Relaxed structures from a DFT study of an interstitial N2 molecule in amorphous In-Ga-Zn oxide (In:Ga:Zn = 2:1:1)

They can include metastable forms and reference structures, such as a clean host or a free molecule. Learned potentials proposed many of the starting structures, and made any amorphous part.

A periodic cell (Ga18In36N2O99Zn18), relaxed in r2SCAN:
173
Lattice="13.0108 0 0 0 13.0108 0 0 0 13.0108" pbc="T T T"
In 12.253 0.561 0.13
O 7.315 3.432 0.13
O 5.825 10.332 0.104
Zn 8.056 5.204 0.245
Zn 5.212 6.305 0.214
O 8.925 6.956 0.28
O 11.672 6.841 0.428
Zn 4.316 3.193 0.657
O 12.852 4.046 0.744
In 1.359 10.663 0.739
Zn 10.547 11.074 0.69
Ga 7.243 1.743 0.842
O 5.416 1.381 0.861
Ga 0.217 5.833 1.087
O 6.397 7.591 1.109
O 3.275 9.78 1.248
O 4.545 4.942 1.346
Zn 11.078 3.383 1.433
O 9.658 4.745 1.428
Zn 2.465 7.84 1.418
O 0.625 8.748 1.462
Zn 1.032 2.69 1.612
O 2.926 2.364 1.758
O 12.374 11.103 1.779
In 3.474 0.372 1.905
O 12.812 1.044 2.036
Zn 5.88 10.466 1.992
In 10.283 6.77 2.085
O 8.46 1.809 2.217
O 1.719 6.194 2.153
N 7.045 12.371 2.181
O 9.9 11.863 2.442
O 1.889 11.866 2.5
O 10.416 8.864 2.584
Zn 12.296 9.342 2.739
Ga 0.094 12.437 2.809
In 8.635 3.771 2.936
O 12.132 5.916 2.894
O 4.661 11.974 2.937
O 7.638 9.822 3.028
Zn 9.778 0.699 3.078
Ga 5 4.88 3.105
In 7.051 7.696 3.064
N 7.461 12.697 3.141
O 6.545 3.867 3.161
Ga 9.432 10.271 3.301
O 10.684 2.938 3.376
O 5.203 9.29 3.382
In 3.259 10.324 3.381
O 0.962 3.348 3.481
O 8.62 6.337 3.484
O 5.417 6.562 3.812
O 2.688 8.23 3.806
In 0.882 6.893 3.901
O 2.983 0.958 4.196
Ga 2.522 2.796 4.225
In 12.231 4.195 4.221
O 3.909 4.054 4.346
O 12.947 8.665 4.487
O 12.92 12.333 4.593
Ga 4.183 7.653 4.679
Ga 6.365 9.841 4.77
Zn 6.566 3.091 4.888
In 4.72 12.882 4.995
O 9.692 0.594 5.145
O 8.567 3.816 5.083
O 9.842 10.59 5.113
Zn 1.756 12.709 5.207
O 6.368 1.228 5.314
Ga 8.833 5.75 5.25
O 3.215 11.264 5.329
O 7.551 8.546 5.356
O 10.616 5.734 5.543
O 6.373 11.506 5.467
O 0.341 5.605 5.577
O 5 8.948 5.838
In 11.295 11.991 5.787
In 10.092 2.569 5.888
O 12.045 3.073 6.03
In 7.862 12.867 5.978
O 2.26 2.994 6.129
O 4.017 6.547 6.235
Ga 0.41 9.041 6.196
O 7.626 6.119 6.518
O 5.836 3.72 6.566
In 3.82 4.45 6.555
Ga 11.886 6.253 6.71
In 8.851 9.467 6.714
O 2.132 8.894 6.826
O 12.456 10.471 6.923
O 1.221 0.05 6.993
O 4.22 0.41 7.032
In 6.011 7.429 7.051
In 3.834 10.184 7.135
In 0.618 3.946 7.187
O 12.77 7.714 7.355
O 8.713 11.484 7.464
O 11.257 0.087 7.606
In 5.538 1.886 7.587
In 2.529 1.402 7.823
O 9.177 2.918 7.789
O 10.082 8.238 7.815
O 7.231 0.665 7.902
In 7.268 4.638 7.952
O 2.295 5.229 7.992
In 2.831 7.262 7.993
O 12.015 5.107 8.216
O 7.358 8.642 8.22
In 0.696 11.576 8.266
O 3.857 2.98 8.412
O 4.571 8.484 8.443
O 5.737 5.923 8.56
O 5.414 10.982 8.588
Ga 10.018 12.211 8.615
O 0.953 2.49 8.67
Zn 12.399 1.318 8.849
In 11.787 8.907 8.809
O 2.684 10.916 8.813
Zn 7.106 12.025 8.948
Ga 8.235 1.857 9.04
Zn 8.724 7.355 8.953
O 6.612 2.931 9.156
O 8.775 5.463 9.187
In 10.283 4.032 9.36
Ga 6.101 9.365 9.432
O 10.742 10.776 9.51
O 9.057 0.279 9.747
O 0.312 10.047 9.68
In 2.843 4.09 9.837
Ga 4.184 11.75 9.832
Zn 12.793 5.877 9.95
O 2.14 7.783 9.928
O 0.15 12.818 9.874
O 3.284 0.418 9.962
O 11.338 2.334 10.1
Zn 5.51 6.556 10.342
Ga 2.096 9.629 10.254
O 7.593 10.644 10.252
O 11.957 7.566 10.482
O 8.659 2.858 10.623
O 1.007 4.568 10.642
O 5.727 12.599 10.74
O 3.787 5.661 10.819
O 8.994 8.028 10.815
O 11.179 4.951 11.046
O 5.972 8.374 11
In 9.552 10.027 11.023
O 3.768 10.325 11.02
Zn 12.24 11.319 11.034
In 6.614 3.654 11.173
In 1.691 0.293 11.304
Ga 2.572 6.832 11.506
In 9.679 1.264 11.58
O 4.578 3.009 11.617
In 12.551 3.389 11.636
In 10.353 6.695 11.734
In 4.662 0.96 11.842
O 6.576 5.665 11.822
O 1.545 9.445 12.018
In 7.11 11.671 12.095
O 11.337 9.856 12.222
O 10.727 12.486 12.175
O 0.766 1.838 12.297
In 12.831 8.351 12.41
O 0.5 12.013 12.432
O 1.09 6.605 12.524
In 7.483 8.372 12.531
O 7.872 0.548 12.564
Ga 4.231 9.496 12.611
O 3.766 7.657 12.759
O 3.181 12.92 12.842
O 10.975 2.243 12.9
O 8.572 10.278 12.862

A periodic cell (Ga18In36N2O99Zn18), relaxed in HSE06:
173
Lattice="13.0108 0 0 0 13.0108 0 0 0 13.0108" pbc="T T T"
O 5.674 10.386 0.041
In 12.256 0.606 0.113
O 7.354 3.366 0.102
Zn 8.14 5.093 0.24
O 8.952 6.859 0.232
Zn 5.234 6.401 0.281
O 11.694 6.833 0.415
Zn 4.337 3.236 0.624
O 12.861 4.055 0.727
Zn 10.613 11.078 0.7
O 5.411 1.402 0.829
Ga 7.237 1.688 0.836
In 1.287 10.692 0.779
Ga 0.247 5.838 1.07
O 6.48 7.729 1.187
O 3.191 9.837 1.269
O 4.638 4.966 1.358
O 0.587 8.767 1.443
Zn 11.114 3.347 1.465
O 9.67 4.699 1.463
Zn 2.458 7.914 1.518
O 2.922 2.409 1.677
Zn 1.039 2.741 1.654
Zn 6.169 9.732 1.713
In 3.442 0.443 1.885
O 12.355 11.127 1.855
O 12.816 1.086 2.01
O 1.726 6.219 2.145
In 10.329 6.709 2.074
N 6.869 12.178 2.056
O 8.414 1.754 2.252
O 9.81 11.726 2.405
O 1.86 11.933 2.478
O 10.454 8.77 2.6
Zn 12.31 9.33 2.778
Ga 0.092 12.503 2.828
O 12.165 5.925 2.893
In 8.675 3.707 2.976
O 7.693 9.648 3.048
O 4.561 12.205 3.048
N 7.294 12.505 3.001
Zn 9.528 0.471 3.104
Ga 5.019 4.88 3.129
O 6.599 3.931 3.225
In 7.166 7.557 3.224
O 5.19 9.386 3.339
Ga 9.46 10.15 3.309
In 3.355 10.474 3.341
O 10.709 3.025 3.42
O 0.966 3.42 3.507
O 8.717 6.256 3.532
O 2.695 8.264 3.749
O 5.406 6.599 3.79
In 0.903 6.888 3.903
O 2.892 1.048 4.265
Ga 2.487 2.857 4.305
In 12.229 4.24 4.258
O 3.908 4.084 4.36
O 12.969 8.642 4.506
O 12.874 12.401 4.605
Ga 4.163 7.699 4.652
Ga 6.343 9.873 4.721
Zn 6.59 3.094 4.925
In 4.676 12.967 5.014
O 9.637 0.541 5.133
O 8.607 3.757 5.128
O 9.88 10.513 5.104
Zn 1.722 12.753 5.236
O 6.37 1.241 5.342
Ga 8.893 5.66 5.304
O 3.187 11.298 5.346
O 7.499 8.55 5.37
O 6.359 11.517 5.453
O 0.37 5.634 5.589
O 10.662 5.736 5.576
O 4.982 8.978 5.792
In 11.283 11.947 5.793
In 10.141 2.493 5.874
O 12.057 3.09 6.046
In 7.806 12.868 6.025
O 2.269 3.077 6.186
O 4.032 6.578 6.21
Ga 0.426 9.04 6.207
O 7.609 6.101 6.47
O 5.816 3.734 6.584
In 3.83 4.5 6.573
Ga 11.931 6.271 6.724
In 8.832 9.472 6.707
O 2.147 8.874 6.811
O 12.49 10.484 6.915
O 1.223 0.087 7.035
O 4.218 0.479 7.047
In 6.014 7.46 7.008
In 3.821 10.198 7.1
In 0.618 3.958 7.216
O 12.764 7.744 7.38
O 8.722 11.486 7.435
O 11.241 0.055 7.593
In 5.532 1.928 7.628
O 9.259 2.856 7.786
O 10.088 8.278 7.804
O 7.211 0.687 7.937
In 2.53 1.43 7.859
In 7.235 4.676 7.947
O 2.322 5.276 8.01
In 2.867 7.291 7.995
O 12.046 5.123 8.219
O 7.37 8.635 8.188
In 0.695 11.592 8.265
O 4.59 8.514 8.393
O 3.853 3.003 8.46
O 5.72 5.959 8.528
O 5.402 10.996 8.58
Ga 9.999 12.199 8.615
O 0.943 2.501 8.67
In 11.776 8.92 8.824
O 2.668 10.914 8.772
Zn 12.399 1.314 8.855
Zn 8.751 7.35 8.917
Ga 8.265 1.872 9.032
Zn 7.058 12.081 9.014
O 6.647 2.982 9.147
O 8.796 5.446 9.112
In 10.299 4.022 9.331
Ga 6.118 9.376 9.39
O 10.714 10.772 9.537
O 9.062 0.283 9.746
O 0.298 10.06 9.677
In 2.839 4.14 9.841
Ga 4.16 11.759 9.801
O 2.187 7.806 9.938
O 0.142 12.808 9.877
O 3.258 0.411 9.955
Zn 12.819 5.885 9.951
O 11.339 2.346 10.091
Ga 2.073 9.644 10.238
O 7.588 10.651 10.231
Zn 5.494 6.531 10.332
O 11.993 7.583 10.489
O 8.657 2.843 10.63
O 1.008 4.561 10.643
O 5.709 12.603 10.734
O 9.068 8.002 10.777
O 3.785 5.674 10.859
O 6.037 8.325 10.913
O 11.181 4.95 11.01
In 9.524 10.024 11.045
O 3.726 10.348 10.977
Zn 12.218 11.335 11.037
In 6.627 3.661 11.179
In 1.68 0.281 11.305
Ga 2.602 6.883 11.537
In 9.648 1.247 11.599
O 4.626 3.007 11.601
In 12.541 3.394 11.618
In 10.414 6.691 11.723
In 4.657 0.964 11.839
O 6.592 5.689 11.865
O 1.556 9.48 12.027
In 7.05 11.61 12.098
O 0.736 1.833 12.233
O 11.319 9.853 12.236
O 10.725 12.497 12.21
In 7.525 8.178 12.393
In 12.85 8.365 12.414
O 0.473 12.026 12.448
O 1.098 6.624 12.507
O 7.872 0.467 12.586
Ga 4.069 9.599 12.619
O 3.784 7.719 12.786
O 8.442 10.136 12.817
O 3.166 12.958 12.823
O 10.953 2.253 12.891
